Relaxed structures from a DFT study of S substituting for Co at the coincidence interface of CoAl(110) with Si-terminated 3C-SiC(111)

They can include metastable forms and reference structures, such as a clean host or a free molecule. Learned potentials proposed many of the starting structures, and made any amorphous part.

A periodic cell (Al56C44Co55SSi44), relaxed in r2SCAN with the first 38 atoms held:
200
Lattice="0 7.9847 0 -11.2921 0 0 0.1708 -0.1294 24.3483" pbc="T T T"
Si 0.105 0.045 20.865
Si -2.944 0.818 20.909
Si -6.07 1.523 20.889
Si -9.134 2.209 20.886
Si -0.865 2.932 20.891
Si -3.974 3.649 20.881
Si -7.078 4.422 20.903
Si -10.122 5.13 20.873
Si -1.914 5.816 20.918
Si -8.123 7.303 20.899
Si -5.025 6.6 21.01
C -8.781 3.946 21.422
C -7.77 1.037 21.523
C -10.834 1.752 21.477
C -2.584 2.525 21.512
C -5.688 3.203 21.549
C -0.515 4.695 21.541
C -9.86 6.859 21.543
C -1.639 7.537 21.529
C -4.68 0.401 21.557
C -6.773 6.158 21.57
C -3.655 5.357 21.682
Al -9.372 -0.124 23.339
Co -5.13 1.89 23.32
Co -10.761 5.861 23.276
Co -2.365 6.054 23.301
Al -6.524 7.85 23.35
Al -3.747 -0.022 23.426
Al -0.927 0.012 23.413
Co -7.895 1.794 23.425
Al -9.284 3.845 23.379
Al -6.412 3.842 23.447
Al -0.85 3.897 23.417
Al -3.637 3.96 23.441
Co -7.697 5.817 23.408
Co -10.766 1.88 23.47
Co -2.351 2.011 23.466
Co -5.023 5.9 23.478
Al -9.504 5.991 0.949
Co -10.927 0 1.023
Co -5.302 0.035 1.035
Co -2.471 0.055 1.04
Al -9.511 1.995 1.011
Al -6.688 1.994 1.017
Al -3.888 2.032 1.032
Al -1.056 2.036 1.031
Co -10.922 4.025 1.021
Co -8.09 3.976 1.02
Al -6.672 5.994 1.045
Al -3.859 6.036 1.044
Al -1.053 6.035 0.967
Co -8.113 7.972 1.03
Co -5.256 3.991 1.058
Co -2.451 4.061 1.061
Al -9.53 -0.003 2.998
Al -6.716 0.002 3.014
Al -3.889 0.015 3.018
Al -1.056 0.008 3.004
Co -10.939 2.006 3.012
Co -8.123 1.997 3.016
Co -5.299 2.001 3.023
Co -2.469 2.011 3.02
Al -9.526 3.999 2.999
Al -6.709 3.992 3.015
Al -3.878 4.007 3.026
Al -1.052 4.014 3.009
Co -10.935 5.996 2.992
Co -8.122 5.983 3.008
Co -5.297 5.996 3.026
Co -2.466 6.012 3.012
Co -10.951 -0.003 4.992
Co -8.137 -0.006 4.998
Co -5.316 -0.005 5.003
Co -2.485 -0.008 4.993
Al -9.544 1.992 5
Al -6.726 1.992 5.006
Al -3.899 1.992 5.002
Al -1.074 1.992 4.998
Co -10.951 3.989 4.994
Co -8.135 3.989 5.002
Co -5.314 3.988 5.001
Co -2.483 3.995 4.993
Al -9.544 5.984 4.994
Al -6.724 5.983 5.008
Al -3.897 5.986 5.006
Al -1.07 5.987 4.997
Al -9.56 -0.014 6.989
Al -6.739 -0.016 6.986
Al -3.914 -0.015 6.977
Al -1.089 -0.013 6.976
Co -10.963 1.977 6.991
Co -8.152 1.988 6.99
Co -5.332 1.983 6.991
Co -2.503 1.973 6.958
Al -9.56 3.984 6.985
Al -6.738 3.984 6.992
Al -3.917 3.971 6.98
Al -1.088 3.968 6.974
Co -10.962 5.978 6.981
Co -8.151 5.98 6.995
Co -5.32 5.969 7
Co -2.505 5.968 6.988
Co -5.338 -0.039 8.937
Co -2.523 -0.005 8.913
Co -2.522 3.898 8.908
Co -10.986 -0.037 8.981
Co -8.161 -0.007 8.953
Al -1.109 1.949 8.987
Al -9.599 1.979 9.008
Al -6.762 1.974 8.999
Al -3.929 1.953 9.016
Co -10.985 3.978 8.951
Co -8.175 3.993 8.956
Co -5.34 3.97 8.967
Al -9.561 5.977 9.036
Al -6.762 5.975 9.021
Al -1.106 5.956 8.958
Al -3.883 5.959 9.055
Al -1.102 3.832 10.834
Al -1.109 0.024 10.887
Al -6.783 3.945 10.915
Al -3.953 3.997 10.902
Al -4.003 7.903 10.943
Al -9.536 -0.005 10.958
Al -6.761 -0.006 10.96
Co -5.422 1.93 10.986
Co -8.28 1.996 10.965
Al -9.565 3.972 10.957
Co -5.374 5.968 11.005
Co -2.595 1.858 11.15
Co -11.042 1.965 11.125
Co -10.848 5.979 11.125
Co -8.138 6.029 11.11
S -1.732 5.869 11.576
Si -5.934 1.415 13.238
Si -8.985 2.102 13.201
Si -2.871 0.693 13.348
Si -0.797 2.797 13.328
Si -10.111 5.09 13.305
Si -4.953 6.432 13.263
Si -8 7.103 13.328
Si -3.898 3.542 13.382
Si -7.011 4.369 13.373
Si -11.061 7.892 13.391
Si -1.851 5.731 13.668
C -4.591 0.191 13.946
C -7.648 0.89 13.918
C -8.739 3.842 13.936
C -10.715 1.641 13.964
C -2.522 2.381 14.019
C -5.641 3.129 13.973
C -0.485 4.521 14.037
C -3.586 5.272 14.042
C -9.719 6.744 14.048
C -1.505 7.491 14.045
C -6.631 6.024 14.069
Si -7.68 0.925 15.831
Si -8.728 3.842 15.839
Si -4.616 0.21 15.853
Si -10.752 1.663 15.868
Si -2.554 2.392 15.899
Si -5.648 3.125 15.868
Si -0.494 4.54 15.915
Si -3.606 5.291 15.923
Si -6.658 6.026 15.914
Si -9.74 6.742 15.909
Si -1.531 7.498 15.93
C -9.402 0.48 16.493
C -1.186 1.226 16.518
C -4.283 1.934 16.489
C -7.365 2.655 16.465
C -10.426 3.376 16.504
C -2.229 4.11 16.522
C -5.31 4.835 16.541
C -8.383 5.55 16.51
C -0.181 6.28 16.512
C -3.259 7.019 16.525
C -6.324 7.744 16.521
Si -9.431 0.498 18.375
Si -1.214 1.235 18.395
Si -4.302 1.943 18.382
Si -7.381 2.668 18.364
Si -10.442 3.394 18.384
Si -2.24 4.119 18.397
Si -5.322 4.854 18.417
Si -8.403 5.567 18.388
Si -0.201 6.292 18.392
Si -3.279 7.03 18.42
Si -6.349 7.756 18.41
C 0.128 0.031 18.989
C -2.936 0.77 19.015
C -6.021 1.493 19.004
C -9.089 2.207 18.99
C -0.871 2.957 19.006
C -3.961 3.668 19.015
C -7.033 4.386 19.016
C -10.125 5.123 18.995
C -1.926 5.831 19.032
C -8.082 7.292 19.014
C -4.99 6.57 19.087

A periodic cell (Al56C44Co55SSi44), relaxed in r2SCAN with the first 38 atoms held:
200
Lattice="0 7.9847 0 -11.2921 0 0 0.1708 -0.1294 24.3483" pbc="T T T"
Si 0.105 0.045 20.865
Si -2.944 0.818 20.909
Si -6.07 1.523 20.889
Si -9.134 2.209 20.886
Si -0.865 2.932 20.891
Si -3.974 3.649 20.881
Si -7.078 4.422 20.903
Si -10.122 5.13 20.873
Si -1.914 5.816 20.918
Si -8.123 7.303 20.899
Si -5.025 6.6 21.01
C -8.781 3.946 21.422
C -7.77 1.037 21.523
C -10.834 1.752 21.477
C -2.584 2.525 21.512
C -5.688 3.203 21.549
C -0.515 4.695 21.541
C -9.86 6.859 21.543
C -1.639 7.537 21.529
C -4.68 0.401 21.557
C -6.773 6.158 21.57
C -3.655 5.357 21.682
Al -9.372 -0.124 23.339
Co -5.13 1.89 23.32
Co -10.761 5.861 23.276
Co -2.365 6.054 23.301
Al -6.524 7.85 23.35
Al -3.747 -0.022 23.426
Al -0.927 0.012 23.413
Co -7.895 1.794 23.425
Al -9.284 3.845 23.379
Al -6.412 3.842 23.447
Al -0.85 3.897 23.417
Al -3.637 3.96 23.441
Co -7.697 5.817 23.408
Co -10.766 1.88 23.47
Co -2.351 2.011 23.466
Co -5.023 5.9 23.478
Co -10.927 0.017 1.025
Co -8.113 0.006 1.031
Co -5.301 0.053 1.035
Co -2.469 0.072 1.042
Al -9.512 2.013 1.013
Al -6.687 2.012 1.019
Al -3.886 2.049 1.033
Al -1.055 2.053 1.033
Co -10.922 4.041 1.022
Co -8.09 3.993 1.022
Al -9.504 6.006 0.95
Al -6.672 6.013 1.046
Al -3.858 6.054 1.045
Al -1.051 6.051 0.969
Co -5.255 4.01 1.06
Co -2.45 4.079 1.063
Al -9.531 0.029 3.001
Al -6.716 0.035 3.014
Al -3.886 0.048 3.02
Al -1.053 0.041 3.008
Co -10.939 2.038 3.017
Co -8.124 2.03 3.018
Co -5.296 2.034 3.022
Co -2.466 2.043 3.027
Al -9.527 4.031 3.004
Al -6.708 4.025 3.017
Al -3.874 4.04 3.03
Al -1.05 4.046 3.015
Co -10.933 6.027 2.997
Co -8.123 6.015 3.01
Co -5.294 6.03 3.026
Co -2.463 6.045 3.017
Co -10.952 0.044 5.001
Co -8.14 0.042 4.997
Co -5.311 0.038 4.996
Co -2.477 0.044 5.003
Al -9.548 2.04 5.007
Al -6.724 2.04 5
Al -3.893 2.041 5.007
Al -1.069 2.041 5.01
Co -10.951 4.037 5.007
Co -8.137 4.034 5.004
Co -5.31 4.042 4.998
Co -2.476 4.037 5.006
Al -9.543 6.03 5.006
Al -6.727 6.029 5.007
Al -3.893 6.033 5.009
Al -1.063 6.033 5.001
Al -9.562 0.046 6.994
Al -6.742 0.049 6.971
Al -3.905 0.05 6.973
Al -1.081 0.046 6.996
Co -10.973 2.045 7.007
Co -8.157 2.048 6.987
Co -5.326 2.046 6.953
Co -2.485 2.037 7.008
Al -9.559 4.047 7.001
Al -6.739 4.039 6.989
Al -3.908 4.029 6.985
Al -1.084 4.037 7.003
Co -10.967 6.037 7.002
Co -8.146 6.038 7.005
Co -5.327 6.031 6.998
Co -2.486 6.029 6.981
Co -8.156 0.05 8.941
Co -5.342 0.088 8.878
Co -5.34 3.976 8.93
Co -2.507 0.024 8.961
Co -10.99 0.056 8.983
Al -6.771 2.045 8.992
Al -3.916 2.034 8.988
Al -9.601 2.054 8.999
Co -2.51 4.027 8.976
Co -10.985 4.054 8.983
Co -8.164 4.078 8.974
Al -3.928 6.024 8.958
Al -1.081 6.036 9.024
Al -9.569 6.056 9.043
Al -1.111 2.039 9.068
Al -6.705 6.042 9.068
Al -9.565 0.068 10.948
Al -6.789 0.069 10.915
Al -3.918 0.145 10.859
Co -8.32 2.057 10.95
Al -3.927 3.947 10.894
Al -6.784 4.019 10.924
Al -1.12 0.009 10.99
Co -5.411 1.985 11.012
Al -9.578 4.053 10.961
Al -1.099 4.081 10.979
Co -2.442 6.002 11.014
Co -11.068 2.071 11.094
Co -10.945 6.071 11.103
Co -8.18 6.112 11.084
Co -2.495 1.983 11.215
S -4.644 6.091 11.556
Si -8.992 2.076 13.188
Si -5.942 1.382 13.263
Si -0.817 2.76 13.296
Si -10.123 5.06 13.291
Si -1.894 5.727 13.256
Si -7.991 7.086 13.3
Si -2.839 0.674 13.351
Si -3.914 3.494 13.432
Si -7.013 4.297 13.382
Si -11.072 7.819 13.364
Si -4.899 6.4 13.649
C -7.654 0.863 13.926
C -10.727 1.593 13.917
C -8.746 3.812 13.935
C -0.529 4.516 13.936
C -4.57 0.186 13.995
C -2.53 2.355 14.042
C -5.646 3.078 14.022
C -9.709 6.706 14.035
C -1.522 7.431 13.982
C -3.542 5.211 14.096
C -6.636 5.975 14.081
Si -7.687 0.906 15.833
Si -10.763 1.637 15.835
Si -8.74 3.818 15.834
Si -0.523 4.534 15.84
Si -4.604 0.205 15.904
Si -2.549 2.368 15.913
Si -5.652 3.099 15.9
Si -6.671 5.994 15.941
Si -9.744 6.719 15.894
Si -1.538 7.449 15.877
Si -3.565 5.246 15.952
C -9.409 0.459 16.482
C -1.189 1.183 16.494
C -4.278 1.922 16.521
C -7.375 2.635 16.476
C -10.449 3.361 16.464
C -2.212 4.078 16.538
C -8.393 5.527 16.515
C -0.187 6.254 16.484
C -3.253 6.992 16.532
C -6.327 7.723 16.527
C -5.302 4.814 16.552
Si -9.437 0.486 18.366
Si -1.213 1.212 18.38
Si -4.299 1.933 18.401
Si -7.389 2.657 18.369
Si -10.453 3.383 18.359
Si -2.229 4.101 18.403
Si -5.321 4.842 18.425
Si -8.41 5.554 18.39
Si -0.204 6.276 18.373
Si -3.273 7.014 18.424
Si -6.353 7.744 18.416
C 0.127 0.014 18.984
C -2.933 0.757 19.017
C -6.024 1.483 19.009
C -9.099 2.198 18.983
C -0.87 2.936 19.003
C -3.957 3.66 19.02
C -7.035 4.376 19.019
C -10.132 5.109 18.988
C -1.923 5.817 19.033
C -8.087 7.282 19.013
C -4.989 6.56 19.089

A periodic cell (Al56C44Co55SSi44), relaxed in r2SCAN with the first 38 atoms held:
200
Lattice="0 7.9847 0 -11.2921 0 0 0.1708 -0.1294 24.3483" pbc="T T T"
Si 0.105 0.045 20.865
Si -2.944 0.818 20.909
Si -6.07 1.523 20.889
Si -9.134 2.209 20.886
Si -0.865 2.932 20.891
Si -3.974 3.649 20.881
Si -7.078 4.422 20.903
Si -10.122 5.13 20.873
Si -1.914 5.816 20.918
Si -8.123 7.303 20.899
Si -5.025 6.6 21.01
C -8.781 3.946 21.422
C -7.77 1.037 21.523
C -10.834 1.752 21.477
C -2.584 2.525 21.512
C -5.688 3.203 21.549
C -0.515 4.695 21.541
C -9.86 6.859 21.543
C -1.639 7.537 21.529
C -4.68 0.401 21.557
C -6.773 6.158 21.57
C -3.655 5.357 21.682
Al -9.372 -0.124 23.339
Co -5.13 1.89 23.32
Co -10.761 5.861 23.276
Co -2.365 6.054 23.301
Al -6.524 7.85 23.35
Al -3.747 -0.022 23.426
Al -0.927 0.012 23.413
Co -7.895 1.794 23.425
Al -9.284 3.845 23.379
Al -6.412 3.842 23.447
Al -0.85 3.897 23.417
Al -3.637 3.96 23.441
Co -7.697 5.817 23.408
Co -10.766 1.88 23.47
Co -2.351 2.011 23.466
Co -5.023 5.9 23.478
Al -9.497 6.014 0.946
Co -10.92 0.025 1.022
Co -8.105 0.014 1.03
Co -5.295 0.06 1.035
Co -2.464 0.08 1.041
Al -9.505 2.02 1.011
Al -6.68 2.019 1.017
Al -3.881 2.056 1.032
Al -1.05 2.06 1.031
Co -10.916 4.049 1.018
Co -8.082 4 1.019
Al -6.665 6.021 1.043
Al -3.852 6.062 1.042
Al -1.044 6.059 0.965
Co -5.248 4.017 1.058
Co -2.444 4.087 1.059
Al -9.516 0.045 2.996
Al -6.701 0.05 3.013
Al -3.875 0.063 3.019
Al -1.041 0.057 3.003
Co -8.107 2.044 3.015
Co -5.284 2.048 3.024
Co -10.925 2.053 3.01
Co -2.455 2.058 3.023
Al -9.512 4.045 2.995
Al -6.693 4.038 3.013
Al -3.864 4.054 3.025
Al -1.038 4.06 3.006
Co -10.92 6.042 2.985
Co -8.107 6.03 3.004
Co -5.281 6.044 3.023
Co -2.452 6.059 3.01
Co -10.93 0.069 4.986
Co -8.114 0.062 4.995
Co -5.293 0.063 5.004
Co -2.463 0.066 4.998
Al -9.521 2.06 4.999
Al -6.705 2.058 5.008
Al -3.878 2.059 5.006
Al -1.05 2.061 5.001
Co -10.929 4.055 4.984
Co -8.111 4.056 4.994
Co -5.291 4.056 5
Co -2.462 4.058 4.994
Al -9.521 6.053 4.986
Al -6.704 6.051 5
Al -3.877 6.055 4.999
Al -1.046 6.057 4.986
Co -10.932 6.07 6.949
Al -9.529 0.074 6.982
Al -6.712 0.073 6.989
Al -3.883 0.071 6.988
Al -1.058 0.072 6.979
Co -10.934 2.072 6.989
Co -8.127 2.074 6.996
Co -5.301 2.066 6.993
Co -2.474 2.064 6.987
Al -9.524 4.073 6.971
Al -6.711 4.063 6.987
Al -3.889 4.058 6.978
Al -1.056 4.07 6.966
Co -8.115 6.065 6.987
Co -5.299 6.057 6.984
Co -2.477 6.06 6.969
Co -10.942 0.059 8.937
Co -5.305 0.064 8.944
Co -2.483 4.048 8.926
Co -10.929 4.122 8.897
Al -1.045 6.085 8.944
Co -8.126 0.098 8.956
Co -2.48 0.074 8.97
Al -6.721 2.071 9.01
Al -3.904 2.057 9.009
Al -1.062 2.073 8.983
Co -8.13 4.087 8.954
Co -5.306 4.063 8.955
Al -9.522 6.09 9.018
Al -6.725 6.072 9.014
Al -3.886 6.06 8.985
Al -9.584 2.087 9.051
Al -1.072 4.241 10.814
Al -1.077 -0.015 10.916
Al -9.509 4.059 10.921
Al -6.721 4.064 10.926
Al -3.905 4.111 10.922
Co -2.423 6.043 10.944
Al -3.956 -0.035 10.993
Al -9.517 0.148 10.956
Al -6.713 0.067 10.965
Co -5.364 2.016 11.017
Co -8.174 2.094 10.989
Co -5.287 6.05 10.975
Co -2.791 1.951 11.148
Co -10.852 6.095 11.093
Co -8.097 6.128 11.075
S -0.676 2.214 11.626
Si -8.986 2.053 13.224
Si -1.958 5.721 13.211
Si -5.967 1.366 13.268
Si -10.137 5.024 13.312
Si -4.989 6.377 13.256
Si -8.025 7.058 13.32
Si -2.905 0.658 13.362
Si -3.926 3.459 13.409
Si -7.04 4.293 13.406
Si -11.078 7.807 13.41
Si -0.818 2.739 13.678
C -4.622 0.14 13.946
C -7.671 0.835 13.941
C -10.699 1.56 14.046
C -5.667 3.066 14.002
C -8.763 3.793 13.96
C -0.553 4.524 13.97
C -3.616 5.217 13.977
C -1.551 7.42 13.964
C -2.568 2.322 14.108
C -6.662 5.969 14.061
C -9.734 6.675 14.056
Si -7.694 0.882 15.85
Si -4.635 0.167 15.856
Si -10.742 1.599 15.915
Si -5.669 3.086 15.891
Si -8.752 3.807 15.855
Si -0.543 4.544 15.878
Si -3.613 5.253 15.868
Si -6.676 5.985 15.911
Si -9.751 6.695 15.916
Si -1.56 7.44 15.871
Si -2.592 2.348 15.961
C -9.401 0.425 16.526
C -1.203 1.168 16.516
C -4.315 1.889 16.519
C -7.388 2.618 16.479
C -10.463 3.352 16.49
C -2.252 4.083 16.52
C -5.319 4.802 16.53
C -8.396 5.512 16.522
C -0.202 6.256 16.5
C -3.276 6.977 16.503
C -6.339 7.702 16.526
Si -9.434 0.469 18.393
Si -1.225 1.203 18.393
Si -4.319 1.917 18.399
Si -7.394 2.647 18.372
Si -10.463 3.38 18.375
Si -2.252 4.104 18.393
Si -5.328 4.834 18.409
Si -8.411 5.544 18.394
Si -0.215 6.274 18.384
Si -3.287 7.004 18.407
Si -6.357 7.73 18.414
C 0.121 0.01 18.994
C -2.946 0.746 19.016
C -6.036 1.471 19.013
C -9.105 2.191 18.989
C -0.886 2.935 19.001
C -3.97 3.649 19.015
C -7.038 4.367 19.018
C -10.138 5.107 18.993
C -1.935 5.814 19.031
C -8.086 7.269 19.025
C -4.995 6.55 19.085

A periodic cell (Al56C44Co55SSi44), relaxed in r2SCAN with the first 38 atoms held:
200
Lattice="0 7.9847 0 -11.2921 0 0 0.1708 -0.1294 24.3483" pbc="T T T"
Si 0.105 0.045 20.865
Si -2.944 0.818 20.909
Si -6.07 1.523 20.889
Si -9.134 2.209 20.886
Si -0.865 2.932 20.891
Si -3.974 3.649 20.881
Si -7.078 4.422 20.903
Si -10.122 5.13 20.873
Si -1.914 5.816 20.918
Si -8.123 7.303 20.899
Si -5.025 6.6 21.01
C -8.781 3.946 21.422
C -7.77 1.037 21.523
C -10.834 1.752 21.477
C -2.584 2.525 21.512
C -5.688 3.203 21.549
C -0.515 4.695 21.541
C -9.86 6.859 21.543
C -1.639 7.537 21.529
C -4.68 0.401 21.557
C -6.773 6.158 21.57
C -3.655 5.357 21.682
Al -9.372 -0.124 23.339
Co -5.13 1.89 23.32
Co -10.761 5.861 23.276
Co -2.365 6.054 23.301
Al -6.524 7.85 23.35
Al -3.747 -0.022 23.426
Al -0.927 0.012 23.413
Co -7.895 1.794 23.425
Al -9.284 3.845 23.379
Al -6.412 3.842 23.447
Al -0.85 3.897 23.417
Al -3.637 3.96 23.441
Co -7.697 5.817 23.408
Co -10.766 1.88 23.47
Co -2.351 2.011 23.466
Co -5.023 5.9 23.478
Al -9.504 5.974 0.949
Co -5.3 0.017 1.036
Co -2.471 0.038 1.04
Al -9.51 1.977 1.01
Al -6.686 1.976 1.016
Al -3.887 2.014 1.034
Al -1.055 2.019 1.032
Co -10.921 4.007 1.019
Co -8.088 3.959 1.02
Al -6.669 5.976 1.045
Al -3.858 6.018 1.045
Al -1.053 6.018 0.967
Co -10.927 7.967 1.021
Co -8.11 7.953 1.03
Co -5.253 3.972 1.058
Co -2.45 4.042 1.062
Co -10.938 1.971 3.007
Co -8.12 1.963 3.014
Co -5.295 1.967 3.026
Co -2.469 1.976 3.025
Al -9.525 3.966 2.996
Al -6.704 3.958 3.014
Al -3.875 3.973 3.028
Al -1.052 3.98 3.008
Co -8.118 5.95 3.006
Co -10.934 5.962 2.988
Co -5.291 5.963 3.028
Co -2.466 5.979 3.014
Al -9.529 7.947 2.997
Al -6.712 7.954 3.015
Al -3.886 7.967 3.023
Al -1.055 7.959 3.004
Al -9.544 1.94 4.993
Al -6.717 1.942 5.004
Al -3.895 1.944 5.013
Al -1.073 1.941 4.998
Co -10.953 3.942 4.984
Co -8.129 3.939 4.994
Co -5.306 3.941 5.004
Co -2.484 3.942 4.998
Al -9.545 5.935 4.992
Al -6.72 5.936 5.002
Al -3.89 5.94 5.011
Al -1.068 5.939 4.996
Co -10.953 7.927 4.985
Co -8.13 7.93 4.996
Co -5.308 7.931 5.009
Co -2.483 7.933 5.004
Co -10.973 1.905 6.955
Co -8.138 1.919 6.98
Co -5.32 1.922 6.998
Co -2.5 1.915 7.003
Al -9.558 3.909 6.963
Al -6.73 3.921 6.982
Al -3.908 3.915 6.994
Al -1.094 3.906 6.967
Co -10.972 5.907 6.982
Co -8.141 5.917 6.985
Co -5.32 5.912 6.995
Co -2.49 5.908 6.996
Al -9.559 7.907 6.979
Al -6.734 7.909 6.995
Al -3.904 7.909 6.995
Al -1.086 7.908 6.986
Co -11.002 3.835 8.872
Co -8.161 3.918 8.932
Co -10.985 7.906 8.941
Al -9.59 1.871 8.954
Al -6.755 1.899 9.002
Al -3.91 1.889 9.034
Al -1.109 1.874 9.045
Co -5.343 3.895 8.961
Co -2.504 3.879 8.959
Al -9.577 5.891 8.975
Al -6.749 5.904 9.025
Al -3.926 5.893 9.006
Al -1.049 5.885 9.038
Co -8.164 7.888 8.977
Co -5.326 7.892 8.951
Co -2.507 7.872 8.965
Al -9.576 3.693 10.796
Al -9.596 -0.049 10.923
Al -6.764 3.868 10.927
Al -3.949 3.914 10.916
Al -1.116 3.94 10.909
Co -2.495 5.849 10.945
Co -8.246 1.887 10.989
Co -5.391 1.878 10.992
Co -5.329 5.911 11.018
Al -3.942 7.838 10.991
Al -1.144 7.782 10.985
Al -6.71 7.919 10.966
Co -2.571 1.822 11.122
Co -11.128 1.864 11.163
Co -8.027 5.984 11.17
S -10.148 5.649 11.599
Si -5.933 1.439 13.24
Si -8.977 2.13 13.238
Si -1.922 5.782 13.197
Si -2.858 0.727 13.312
Si -0.787 2.82 13.323
Si -4.948 6.436 13.275
Si -11.068 0.008 13.413
Si -3.917 3.563 13.411
Si -7.005 4.409 13.384
Si -7.982 7.141 13.382
Si -10.083 5.077 13.638
C -4.584 0.21 13.924
C -7.643 0.923 13.946
C -1.516 7.49 13.948
C -10.699 1.704 14.012
C -2.523 2.412 14.008
C -5.657 3.147 13.991
C -8.709 3.859 13.999
C -0.533 4.579 13.968
C -3.578 5.296 14
C -6.624 6.054 14.094
C -9.715 6.808 14.107
Si -4.609 0.225 15.839
Si -7.676 0.95 15.859
Si -10.755 1.702 15.89
Si -2.554 2.411 15.887
Si -5.648 3.147 15.881
Si -8.713 3.856 15.896
Si -0.541 4.587 15.873
Si -3.589 5.314 15.877
Si -6.65 6.045 15.934
Si -1.539 7.496 15.858
Si -9.741 6.795 15.954
C -9.399 0.523 16.526
C -1.193 1.229 16.492
C -4.282 1.949 16.483
C -7.358 2.673 16.498
C -10.445 3.422 16.499
C -2.238 4.128 16.513
C -5.297 4.856 16.537
C -8.38 5.579 16.53
C -0.191 6.307 16.499
C -3.255 7.036 16.502
C -6.317 7.765 16.527
Si -9.432 0.52 18.394
Si -1.22 1.239 18.379
Si -4.3 1.952 18.379
Si -7.378 2.681 18.384
Si -10.454 3.419 18.381
Si -2.242 4.131 18.388
Si -5.314 4.866 18.413
Si -8.403 5.584 18.402
Si -0.21 6.307 18.383
Si -3.276 7.039 18.404
Si -6.344 7.768 18.414
C 0.125 0.043 18.988
C -2.936 0.777 19.01
C -6.017 1.503 19.01
C -9.095 2.23 18.995
C -0.877 2.964 19
C -3.96 3.676 19.013
C -7.028 4.4 19.021
C -10.131 5.142 18.996
C -1.929 5.84 19.028
C -8.08 7.308 19.02
C -4.986 6.58 19.084
